Relaxed structures from a DFT study of Co at the Σ5 (001) twist grain boundary in fcc Cu

They can include metastable forms and reference structures, such as a clean host or a free molecule. Learned potentials proposed many of the starting structures, and made any amorphous part.

A periodic cell (CoCu149, net moment 2 μB), relaxed in r2SCAN with the first 20 atoms held:
150
Lattice="5.6536 5.6536 0 -5.6536 5.6536 0 -2.8221 -0.5261 27.4167" pbc="T T T"
Cu 0.778 2.521 0.184
Cu -0.217 4.824 0.183
Cu -3.695 6.005 0.18
Cu 1.959 6.004 0.18
Cu -1.391 6.999 0.187
Cu 4.263 6.999 0.187
Cu 0.778 8.175 0.184
Cu -0.217 10.479 0.183
Cu -1.39 2.632 25.441
Cu -3.695 3.625 25.447
Cu -5.87 4.803 25.442
Cu -0.216 4.804 25.442
Cu -4.876 7.107 25.445
Cu 0.778 7.106 25.445
Cu -1.39 8.286 25.441
Cu -3.695 9.279 25.447
Cu -2.543 0.307 25.665
Cu -2.543 5.96 25.665
Cu -5.37 3.142 27.379
Cu 0.284 3.142 27.379
Cu -0.87 3.118 1.923
Cu -4.213 4.229 1.919
Cu 1.441 4.229 1.919
Cu -1.986 5.345 1.921
Cu 3.668 5.346 1.92
Cu -3.097 7.655 1.923
Cu 2.556 7.655 1.922
Cu -0.87 8.772 1.922
Cu 0.287 0.847 1.984
Cu 0.287 6.5 1.983
Cu -1.414 1.413 3.726
Cu 0.855 2.552 3.726
Cu -2.538 3.675 3.735
Cu 3.116 3.675 3.736
Cu -0.276 4.797 3.724
Cu -3.661 5.935 3.726
Cu 1.993 5.934 3.724
Cu -1.414 7.067 3.726
Cu 0.855 8.206 3.725
Cu -0.277 10.451 3.724
Cu 0.292 0.847 5.51
Cu -0.837 3.109 5.52
Cu -4.232 4.243 5.52
Cu 1.423 4.243 5.52
Cu -1.967 5.369 5.519
Cu 3.686 5.37 5.519
Cu 0.293 6.5 5.509
Cu -3.101 7.633 5.518
Cu 2.552 7.633 5.517
Cu -0.837 8.762 5.519
Cu -1.4 1.412 7.305
Cu 0.86 2.546 7.306
Cu -2.53 3.675 7.306
Cu -0.269 4.807 7.316
Cu -3.663 5.938 7.305
Cu 1.991 5.94 7.306
Cu -1.397 7.064 7.303
Cu 0.86 8.198 7.306
Cu -2.529 9.33 7.306
Cu -0.27 10.461 7.314
Cu -3.093 1.982 9.093
Cu -0.835 3.103 9.099
Cu -4.219 4.241 9.097
Cu 1.439 4.243 9.097
Cu -1.969 5.372 9.1
Cu 3.685 5.377 9.101
Cu -5.354 6.511 9.097
Cu 0.299 6.508 9.103
Cu -3.089 7.634 9.085
Cu -0.833 8.755 9.098
Cu -5.919 4.803 10.839
Cu -0.266 4.794 10.847
Cu -1.41 1.437 10.915
Cu 0.897 2.539 10.894
Cu -2.537 3.654 10.91
Cu -3.647 5.96 10.895
Cu 2.01 5.967 10.904
Cu -1.422 7.079 10.905
Cu 0.886 8.19 10.903
Cu -2.531 9.311 10.904
Cu -4.244 4.303 12.639
Cu 1.426 4.321 12.641
Cu -1.946 5.309 12.641
Cu 3.725 5.318 12.643
Cu -5.395 6.468 12.629
Cu 0.233 6.476 12.637
Co -0.73 3.124 12.708
Cu -0.761 8.783 12.651
Cu -3.095 1.992 12.864
Cu -3.105 7.648 12.86
Cu -5.947 4.824 14.582
Cu -0.301 4.831 14.587
Cu -1.477 2.493 14.838
Cu -3.63 3.677 14.811
Cu 2.017 3.669 14.812
Cu -2.639 5.98 14.791
Cu 3.016 5.968 14.793
Cu -4.823 7.166 14.794
Cu 0.846 7.164 14.797
Cu -1.46 8.158 14.806
Cu -0.861 0.837 16.543
Cu 0.251 3.155 16.542
Cu -1.977 4.277 16.542
Cu -4.286 5.387 16.536
Cu 1.367 5.385 16.538
Cu -0.858 6.502 16.534
Cu 0.253 8.812 16.54
Cu -1.977 9.923 16.537
Cu -3.138 1.993 16.608
Cu -3.132 7.648 16.597
Cu -1.423 2.565 18.336
Cu -3.693 3.704 18.338
Cu 1.96 3.7 18.336
Cu -5.953 4.825 18.349
Cu -0.299 4.827 18.347
Cu 3.091 5.946 18.339
Cu -2.56 5.951 18.337
Cu -4.832 7.088 18.339
Cu 0.819 7.089 18.341
Cu -1.423 8.22 18.336
Cu -0.863 0.87 20.125
Cu -3.124 1.999 20.115
Cu -5.383 3.13 20.135
Cu 0.27 3.13 20.133
Cu -1.99 4.259 20.124
Cu -4.253 5.392 20.125
Cu 1.4 5.391 20.125
Cu -0.864 6.524 20.126
Cu -3.124 7.653 20.116
Cu -1.991 9.912 20.125
Cu -2.554 0.303 21.902
Cu -1.431 2.563 21.912
Cu -3.675 3.694 21.911
Cu -5.946 4.834 21.913
Cu -0.292 4.833 21.913
Cu -2.555 5.957 21.902
Cu -4.814 7.08 21.911
Cu 0.84 7.08 21.911
Cu -1.43 8.217 21.912
Cu -3.675 9.348 21.911
Cu -5.374 3.129 23.648
Cu 0.28 3.129 23.648
Cu -3.105 1.974 23.71
Cu -1.994 4.285 23.711
Cu -4.22 5.4 23.711
Cu 1.434 5.4 23.711
Cu -6.531 6.512 23.71
Cu -0.877 6.512 23.709
Cu -3.105 7.628 23.71
Cu -1.994 9.938 23.71

A periodic cell (CoCu149, net moment 1.9 μB), relaxed in r2SCAN with the first 20 atoms held:
150
Lattice="5.6536 5.6536 0 -5.6536 5.6536 0 -2.8221 -0.5261 27.4167" pbc="T T T"
Cu 0.778 2.521 0.184
Cu -0.217 4.824 0.183
Cu -3.695 6.005 0.18
Cu 1.959 6.004 0.18
Cu -1.391 6.999 0.187
Cu 4.263 6.999 0.187
Cu 0.778 8.175 0.184
Cu -0.217 10.479 0.183
Cu -1.39 2.632 25.441
Cu -3.695 3.625 25.447
Cu -5.87 4.803 25.442
Cu -0.216 4.804 25.442
Cu -4.876 7.107 25.445
Cu 0.778 7.106 25.445
Cu -1.39 8.286 25.441
Cu -3.695 9.279 25.447
Cu -2.543 0.307 25.665
Cu -2.543 5.96 25.665
Cu -5.37 3.142 27.379
Cu 0.284 3.142 27.379
Cu -0.875 3.118 1.922
Cu -4.217 4.229 1.92
Cu 1.437 4.229 1.92
Cu -1.99 5.346 1.921
Cu 3.664 5.346 1.921
Cu -3.102 7.655 1.923
Cu 2.552 7.655 1.922
Cu -0.874 8.772 1.922
Cu 0.283 0.847 1.984
Cu 0.283 6.5 1.984
Cu -1.422 1.413 3.726
Cu 0.846 2.552 3.726
Cu -2.546 3.675 3.736
Cu 3.108 3.675 3.736
Cu -0.285 4.797 3.725
Cu -3.669 5.935 3.726
Cu 1.985 5.935 3.727
Cu -1.422 7.067 3.726
Cu 0.847 8.206 3.726
Cu -0.285 10.451 3.725
Cu 0.279 0.847 5.51
Cu -0.849 3.11 5.521
Cu -4.243 4.243 5.521
Cu 1.41 4.243 5.521
Cu -1.979 5.37 5.521
Cu 3.675 5.37 5.521
Cu 0.279 6.501 5.51
Cu -3.113 7.633 5.518
Cu 2.54 7.633 5.518
Cu -0.85 8.763 5.52
Cu -1.416 1.412 7.306
Cu 0.844 2.545 7.307
Cu -2.546 3.676 7.308
Cu -0.285 4.808 7.317
Cu -3.68 5.939 7.306
Cu 1.973 5.938 7.305
Cu -1.416 7.066 7.306
Cu 0.844 8.199 7.305
Cu -2.546 9.329 7.309
Cu -0.285 10.461 7.316
Cu -0.852 3.103 9.101
Cu -4.237 4.242 9.1
Cu 1.416 4.242 9.1
Cu -1.99 5.374 9.1
Cu 3.663 5.374 9.1
Cu -5.374 6.511 9.101
Cu 0.279 6.512 9.102
Cu -3.113 7.634 9.095
Cu 2.54 7.634 9.089
Cu -0.852 8.756 9.1
Cu -5.942 4.808 10.842
Cu -0.289 4.808 10.842
Cu -1.445 1.424 10.906
Cu 0.87 2.536 10.907
Cu -2.556 3.65 10.903
Cu -3.669 5.963 10.908
Cu 1.982 5.966 10.905
Cu -1.443 7.081 10.909
Cu 0.871 8.193 10.904
Cu -2.559 9.307 10.907
Cu -0.779 3.129 12.644
Cu -4.262 4.315 12.642
Cu 1.381 4.319 12.641
Cu -1.96 5.296 12.646
Cu 3.683 5.301 12.647
Cu -5.451 6.48 12.645
Cu 0.206 6.489 12.646
Cu -0.775 8.792 12.644
Cu -3.113 1.986 12.866
Co -3.113 7.639 12.894
Cu -5.939 4.821 14.584
Cu -0.285 4.821 14.584
Cu -1.439 2.497 14.807
Cu -3.608 3.674 14.803
Cu 2.041 3.678 14.803
Cu -2.606 5.973 14.805
Cu 3.042 5.979 14.804
Cu -4.791 7.149 14.801
Cu 0.867 7.155 14.801
Cu -1.434 8.155 14.807
Cu -0.84 0.843 16.539
Cu 0.271 3.152 16.538
Cu -1.955 4.268 16.54
Cu -4.266 5.38 16.537
Cu 1.386 5.382 16.538
Cu -0.838 6.498 16.538
Cu 0.274 8.807 16.539
Cu -1.957 9.924 16.539
Cu -3.112 1.998 16.601
Cu -3.112 7.652 16.594
Cu -1.406 2.564 18.338
Cu -3.676 3.702 18.338
Cu 1.977 3.7 18.336
Cu -5.936 4.824 18.346
Cu -0.283 4.825 18.347
Cu -2.545 5.949 18.334
Cu 3.108 5.948 18.337
Cu -4.815 7.087 18.336
Cu 0.838 7.088 18.338
Cu -1.407 8.218 18.335
Cu -0.85 0.868 20.125
Cu -3.112 1.998 20.115
Cu -5.371 3.13 20.134
Cu 0.284 3.129 20.134
Cu -1.977 4.259 20.124
Cu -4.241 5.391 20.124
Cu 1.412 5.39 20.124
Cu -0.851 6.523 20.124
Cu -3.112 7.652 20.114
Cu -1.978 9.912 20.123
Cu -2.546 0.303 21.901
Cu -1.422 2.563 21.911
Cu -3.667 3.694 21.911
Cu -5.937 4.833 21.913
Cu -0.283 4.833 21.913
Cu -2.546 5.957 21.901
Cu -4.805 7.08 21.911
Cu 0.849 7.08 21.911
Cu -1.422 8.216 21.911
Cu -3.666 9.348 21.911
Cu -5.369 3.129 23.648
Cu 0.284 3.129 23.648
Cu -3.101 1.974 23.71
Cu -1.989 4.284 23.71
Cu -4.215 5.4 23.712
Cu 1.439 5.4 23.711
Cu -6.527 6.512 23.709
Cu -0.873 6.512 23.709
Cu -3.101 7.628 23.71
Cu -1.989 9.938 23.71

A periodic cell (CoCu149, net moment 1.9 μB), relaxed in r2SCAN with the first 20 atoms held:
150
Lattice="5.6536 5.6536 0 -5.6536 5.6536 0 -2.8221 -0.5261 27.4167" pbc="T T T"
Cu 0.778 2.521 0.184
Cu -0.217 4.824 0.183
Cu -3.695 6.005 0.18
Cu 1.959 6.004 0.18
Cu -1.391 6.999 0.187
Cu 4.263 6.999 0.187
Cu 0.778 8.175 0.184
Cu -0.217 10.479 0.183
Cu -1.39 2.632 25.441
Cu -3.695 3.625 25.447
Cu -5.87 4.803 25.442
Cu -0.216 4.804 25.442
Cu -4.876 7.107 25.445
Cu 0.778 7.106 25.445
Cu -1.39 8.286 25.441
Cu -3.695 9.279 25.447
Cu -2.543 0.307 25.665
Cu -2.543 5.96 25.665
Cu -5.37 3.142 27.379
Cu 0.284 3.142 27.379
Cu -0.874 3.118 1.922
Cu -4.217 4.229 1.92
Cu 1.437 4.229 1.92
Cu -1.99 5.346 1.92
Cu 3.664 5.346 1.921
Cu -3.102 7.655 1.922
Cu 2.552 7.655 1.922
Cu -0.874 8.772 1.922
Cu 0.283 0.847 1.984
Cu 0.283 6.5 1.984
Cu -1.422 1.413 3.725
Cu 0.847 2.552 3.725
Cu -2.546 3.675 3.735
Cu 3.108 3.675 3.735
Cu -0.285 4.797 3.724
Cu -3.669 5.935 3.726
Cu 1.985 5.934 3.726
Cu -1.422 7.067 3.725
Cu 0.847 8.206 3.725
Cu -0.285 10.451 3.725
Cu 0.28 0.847 5.509
Cu -0.849 3.109 5.519
Cu -4.243 4.243 5.52
Cu 1.411 4.243 5.52
Cu -1.979 5.37 5.52
Cu 3.675 5.37 5.52
Cu 0.279 6.501 5.509
Cu -3.113 7.633 5.518
Cu 2.541 7.633 5.517
Cu -0.85 8.763 5.519
Cu -1.416 1.412 7.304
Cu 0.844 2.545 7.305
Cu -2.546 3.676 7.307
Cu -0.284 4.807 7.315
Cu -3.68 5.939 7.305
Cu 1.974 5.938 7.304
Cu -1.416 7.065 7.305
Cu 0.844 8.199 7.304
Cu -2.546 9.329 7.307
Cu -0.284 10.461 7.315
Cu -0.852 3.103 9.099
Cu -4.237 4.242 9.099
Cu 1.417 4.241 9.099
Cu -1.99 5.374 9.099
Cu 3.664 5.374 9.099
Cu -5.374 6.511 9.1
Cu 0.28 6.511 9.1
Cu -3.113 7.634 9.09
Cu 2.541 7.634 9.088
Cu -0.852 8.756 9.099
Cu -5.942 4.808 10.839
Cu -0.288 4.808 10.84
Cu -1.443 1.425 10.904
Cu 0.869 2.536 10.903
Cu -2.557 3.652 10.902
Cu -3.668 5.963 10.904
Cu 1.984 5.964 10.903
Cu -1.442 7.08 10.905
Cu 0.87 8.19 10.902
Cu -2.558 9.307 10.903
Cu -0.782 3.13 12.643
Cu -4.264 4.311 12.639
Cu 1.383 4.312 12.635
Cu -1.961 5.302 12.641
Cu 3.686 5.304 12.645
Cu -5.445 6.479 12.639
Cu 0.211 6.486 12.643
Cu -0.78 8.791 12.638
Cu -3.113 1.986 12.865
Cu -3.113 7.64 12.865
Cu -5.939 4.821 14.578
Cu -0.285 4.821 14.578
Cu -1.443 2.504 14.807
Cu -3.616 3.671 14.803
Cu 2.052 3.681 14.794
Cu -2.619 5.972 14.795
Cu 3.048 5.982 14.804
Cu 0.869 7.148 14.8
Cu -4.794 7.162 14.791
Cu -1.434 8.145 14.798
Cu -0.836 0.849 16.537
Cu 0.271 3.157 16.535
Cu -1.962 4.274 16.538
Cu -4.271 5.382 16.533
Cu 1.391 5.378 16.535
Cu -0.84 6.494 16.535
Cu 0.268 8.802 16.537
Cu -1.953 9.923 16.537
Cu -3.113 1.999 16.6
Co -3.113 7.652 16.59
Cu -1.408 2.567 18.336
Cu -3.68 3.701 18.337
Cu 1.976 3.703 18.339
Cu -5.937 4.825 18.346
Cu -0.284 4.825 18.346
Cu -2.546 5.948 18.337
Cu 3.11 5.95 18.335
Cu -4.817 7.088 18.339
Cu 0.838 7.085 18.337
Cu -1.406 8.218 18.338
Cu -0.852 0.869 20.126
Cu -3.112 1.999 20.115
Cu -5.37 3.13 20.135
Cu 0.282 3.13 20.136
Cu -1.978 4.258 20.125
Cu -4.242 5.39 20.126
Cu 1.412 5.392 20.125
Cu -0.85 6.522 20.126
Cu -3.112 7.652 20.114
Cu -1.978 9.913 20.125
Cu -2.547 0.303 21.903
Cu -1.423 2.562 21.913
Cu -3.666 3.694 21.912
Cu -5.937 4.833 21.914
Cu -0.283 4.833 21.914
Cu -2.546 5.957 21.902
Cu -4.805 7.08 21.912
Cu 0.848 7.081 21.912
Cu -1.423 8.216 21.912
Cu -3.667 9.348 21.911
Cu -5.37 3.129 23.649
Cu 0.284 3.129 23.648
Cu -3.101 1.974 23.711
Cu -1.989 4.285 23.71
Cu -4.215 5.401 23.712
Cu 1.438 5.4 23.712
Cu -6.527 6.512 23.709
Cu -0.873 6.512 23.709
Cu -3.101 7.628 23.71
Cu -1.99 9.938 23.71

A slab (CoCu149, net moment 1.8 μB), relaxed in r2SCAN with the first 20 atoms held:
150
Lattice="5.6536 5.6536 0 -5.6536 5.6536 0 0 0 38.16" pbc="T T F"
Cu 0.785 1.468 17.111
Cu -1.386 2.646 17.111
Cu 1.963 3.638 17.111
Cu -0.207 4.817 17.111
Cu 0.785 7.121 17.111
Cu -1.386 8.3 17.111
Cu 1.963 9.292 17.111
Cu -0.207 10.47 17.111
Cu -2.538 5.969 17.332
Cu 3.116 5.969 17.332
Cu 0.289 3.142 19.046
Cu 0.289 8.796 19.046
Cu -3.035 4.294 19.266
Cu 2.619 4.294 19.266
Cu -0.863 5.473 19.266
Cu 4.791 5.473 19.266
Cu -4.213 6.466 19.266
Cu 1.441 6.465 19.266
Cu -2.042 7.644 19.266
Cu 3.612 7.644 19.266
Cu 0.855 1.446 6.489
Cu -1.407 2.577 6.489
Cu -3.669 3.708 6.489
Cu 1.985 3.708 6.489
Cu -0.277 4.839 6.489
Cu -2.538 5.969 6.489
Cu 3.116 5.969 6.489
Cu 0.854 7.099 6.489
Cu -1.407 8.23 6.489
Cu -0.277 10.492 6.489
Cu -0.842 0.881 8.22
Cu 0.289 3.142 8.219
Cu -1.972 4.272 8.22
Cu 3.681 4.272 8.22
Cu -4.234 5.403 8.22
Cu 1.419 5.403 8.22
Cu -0.842 6.535 8.22
Cu -3.104 7.666 8.22
Cu 2.55 7.666 8.22
Cu 0.289 8.796 8.22
Cu 0.853 1.447 10.013
Cu -1.407 2.578 10.013
Cu -3.669 3.707 10.013
Cu 1.984 3.707 10.013
Cu -0.276 4.838 10.013
Cu -2.538 5.969 10.011
Cu 3.116 5.969 10.011
Cu 0.853 7.101 10.013
Cu -1.407 8.231 10.013
Cu -0.276 10.491 10.013
Cu -0.842 0.882 11.797
Cu 0.289 3.142 11.807
Cu -1.971 4.273 11.797
Cu 3.683 4.273 11.797
Cu -4.234 5.402 11.797
Cu 1.42 5.402 11.797
Cu -0.842 6.536 11.797
Cu -3.105 7.665 11.797
Cu 2.549 7.665 11.797
Cu 0.289 8.796 11.807
Cu 0.854 1.438 13.583
Cu -1.415 2.577 13.583
Cu -3.661 3.708 13.583
Cu 1.993 3.708 13.582
Cu -0.277 4.846 13.583
Cu -2.538 5.969 13.573
Cu 3.116 5.969 13.573
Cu 0.854 7.092 13.583
Cu -1.415 8.23 13.583
Cu -0.277 10.5 13.583
Cu 0.289 3.142 15.318
Cu 0.289 8.796 15.318
Cu -0.867 0.871 15.381
Cu -1.982 4.298 15.381
Cu 3.671 4.298 15.381
Cu -4.209 5.413 15.381
Cu 1.445 5.413 15.381
Cu -0.867 6.525 15.381
Cu -3.094 7.64 15.381
Cu 2.56 7.64 15.381
Cu -0.267 1.471 21
Cu 1.961 2.586 21.002
Cu -1.383 3.698 21.001
Cu -4.809 4.814 21.001
Cu 0.845 4.813 21.001
Cu -0.267 7.125 21
Cu 1.96 8.24 21.002
Cu -1.383 9.352 21.001
Cu -2.538 5.969 21.064
Cu 3.115 5.969 21.064
Cu -1.972 2.019 22.802
Cu 0.289 3.142 22.814
Cu -3.104 4.266 22.803
Cu 2.549 4.265 22.804
Cu -0.834 5.403 22.802
Cu 4.82 5.404 22.804
Cu -4.243 6.535 22.802
Cu 1.41 6.535 22.804
Cu -1.971 7.673 22.804
Cu 0.288 8.796 22.812
Cu -0.278 1.446 24.596
Cu 1.985 2.575 24.594
Cu -1.408 3.709 24.594
Cu -4.798 4.838 24.594
Cu 0.854 4.838 24.594
Cu -2.538 5.968 24.584
Cu 3.115 5.97 24.584
Cu -0.278 7.1 24.596
Cu 1.985 8.23 24.594
Cu -1.407 9.364 24.594
Cu -1.975 2.012 26.38
Cu 0.289 3.142 26.383
Cu -3.102 4.274 26.385
Cu 2.551 4.274 26.378
Cu -0.844 5.404 26.38
Cu 4.81 5.405 26.381
Cu -4.233 6.533 26.38
Cu 1.42 6.533 26.381
Cu -1.974 7.665 26.381
Cu 0.289 8.797 26.381
Cu -0.277 1.446 28.171
Cu 1.983 2.58 28.172
Cu -1.407 3.708 28.176
Cu -4.802 4.839 28.176
Cu 0.856 4.841 28.171
Cu -2.538 5.971 28.177
Cu 3.117 5.967 28.173
Cu -0.277 7.1 28.171
Cu 1.984 8.23 28.176
Cu -1.41 9.36 28.172
Cu -1.97 2.008 29.971
Cu 0.287 3.147 29.973
Co -3.105 4.274 29.98
Cu 2.549 4.273 29.97
Cu -0.838 5.407 29.971
Cu 4.813 5.4 29.974
Cu -4.238 6.54 29.971
Cu 1.422 6.537 29.973
Cu -1.977 7.664 29.974
Cu 0.284 8.793 29.971
Cu -0.277 1.447 31.707
Cu 1.982 2.581 31.708
Cu -1.408 3.708 31.71
Cu -4.801 4.839 31.711
Cu 0.857 4.841 31.707
Cu -2.539 5.969 31.71
Cu 3.117 5.966 31.707
Cu -0.277 7.1 31.708
Cu 1.984 8.231 31.71
Cu -1.412 9.359 31.708

A slab (CoCu149, net moment 1.9 μB), relaxed in r2SCAN with the first 20 atoms held:
150
Lattice="5.6536 5.6536 0 -5.6536 5.6536 0 0 0 38.16" pbc="T T F"
Cu 0.785 1.468 17.111
Cu -1.386 2.646 17.111
Cu 1.963 3.638 17.111
Cu -0.207 4.817 17.111
Cu 0.785 7.121 17.111
Cu -1.386 8.3 17.111
Cu 1.963 9.292 17.111
Cu -0.207 10.47 17.111
Cu -2.538 5.969 17.332
Cu 3.116 5.969 17.332
Cu 0.289 3.142 19.046
Cu 0.289 8.796 19.046
Cu -3.035 4.294 19.266
Cu 2.619 4.294 19.266
Cu -0.863 5.473 19.266
Cu 4.791 5.473 19.266
Cu -4.213 6.466 19.266
Cu 1.441 6.465 19.266
Cu -2.042 7.644 19.266
Cu 3.612 7.644 19.266
Cu 0.855 1.446 6.488
Cu -1.407 2.576 6.488
Cu -3.669 3.708 6.488
Cu 1.985 3.708 6.488
Cu -0.277 4.838 6.488
Cu -2.538 5.969 6.488
Cu 3.116 5.969 6.488
Cu 0.854 7.099 6.488
Cu -1.407 8.23 6.488
Cu -0.277 10.492 6.488
Cu -0.842 0.881 8.219
Cu 0.289 3.142 8.219
Cu -1.972 4.272 8.219
Cu 3.681 4.272 8.219
Cu -4.234 5.403 8.219
Cu 1.419 5.403 8.22
Cu -0.842 6.535 8.219
Cu -3.104 7.666 8.219
Cu 2.55 7.666 8.219
Cu 0.289 8.796 8.219
Cu 0.853 1.447 10.013
Cu -1.407 2.578 10.013
Cu -3.669 3.707 10.013
Cu 1.984 3.707 10.013
Cu -0.276 4.838 10.013
Cu -2.538 5.969 10.011
Cu 3.116 5.969 10.011
Cu 0.853 7.1 10.013
Cu -1.407 8.231 10.013
Cu -0.276 10.491 10.013
Cu -0.842 0.882 11.797
Cu 0.289 3.142 11.807
Cu -1.971 4.273 11.797
Cu 3.683 4.273 11.797
Cu -4.234 5.402 11.796
Cu 1.42 5.402 11.796
Cu -0.842 6.536 11.796
Cu -3.105 7.665 11.797
Cu 2.549 7.665 11.797
Cu 0.289 8.796 11.807
Cu 0.854 1.438 13.583
Cu -1.415 2.577 13.582
Cu -3.661 3.708 13.582
Cu 1.993 3.708 13.582
Cu -0.277 4.846 13.583
Cu -2.538 5.969 13.573
Cu 3.116 5.969 13.572
Cu 0.854 7.092 13.582
Cu -1.415 8.23 13.582
Cu -0.277 10.5 13.583
Cu 0.289 3.142 15.318
Cu 0.289 8.796 15.318
Cu -0.867 0.871 15.381
Cu -1.982 4.298 15.381
Cu 3.671 4.298 15.381
Cu -4.209 5.413 15.381
Cu 1.445 5.413 15.381
Cu -0.867 6.525 15.381
Cu -3.094 7.64 15.381
Cu 2.56 7.64 15.381
Cu -0.267 1.471 21.001
Cu 1.96 2.586 21.002
Cu -1.383 3.698 21.001
Cu -4.809 4.814 21.001
Cu 0.844 4.813 21.001
Cu -0.267 7.125 21
Cu 1.961 8.24 21.001
Cu -1.383 9.352 21.001
Cu -2.538 5.969 21.064
Cu 3.116 5.969 21.064
Cu -1.971 2.019 22.804
Cu 0.289 3.142 22.814
Cu -3.104 4.265 22.802
Cu 2.55 4.265 22.802
Cu -0.833 5.403 22.803
Cu 4.82 5.403 22.804
Cu -4.242 6.535 22.803
Cu 1.412 6.535 22.803
Cu -1.971 7.673 22.803
Cu 0.289 8.796 22.813
Cu -0.278 1.446 24.596
Cu 1.985 2.575 24.595
Cu -1.406 3.709 24.595
Cu -4.798 4.838 24.595
Cu 0.857 4.838 24.594
Cu -2.538 5.968 24.584
Cu 3.116 5.969 24.584
Cu -0.277 7.1 24.595
Cu 1.985 8.23 24.594
Cu -1.407 9.363 24.594
Cu -1.973 2.01 26.382
Cu 0.29 3.142 26.383
Cu -3.101 4.274 26.381
Cu 2.552 4.274 26.381
Cu -0.841 5.404 26.38
Cu 4.811 5.405 26.382
Cu -4.233 6.533 26.382
Cu 1.422 6.534 26.38
Cu -1.974 7.663 26.38
Cu 0.289 8.796 26.381
Cu -0.276 1.446 28.174
Cu 1.988 2.577 28.172
Cu -1.407 3.709 28.172
Cu -4.797 4.836 28.172
Cu 0.855 4.84 28.172
Cu -2.535 5.969 28.174
Cu 3.115 5.968 28.174
Cu -0.276 7.099 28.172
Cu 1.984 8.23 28.173
Cu -1.407 9.359 28.173
Cu -1.97 2.01 29.969
Cu 0.288 3.142 29.969
Cu -3.103 4.272 29.972
Cu 2.551 4.273 29.972
Cu -0.843 5.405 29.974
Cu 4.815 5.403 29.969
Cu -4.234 6.536 29.969
Cu 1.418 6.532 29.974
Cu -1.969 7.667 29.974
Cu 0.292 8.793 29.974
Co -0.275 1.446 31.735
Cu 1.992 2.583 31.711
Cu -1.411 3.712 31.711
Cu -4.793 4.832 31.711
Cu 0.847 4.829 31.709
Cu -2.546 5.977 31.709
Cu 3.112 5.963 31.711
Cu -0.275 7.1 31.709
Cu 1.995 8.222 31.709
Cu -1.398 9.369 31.709
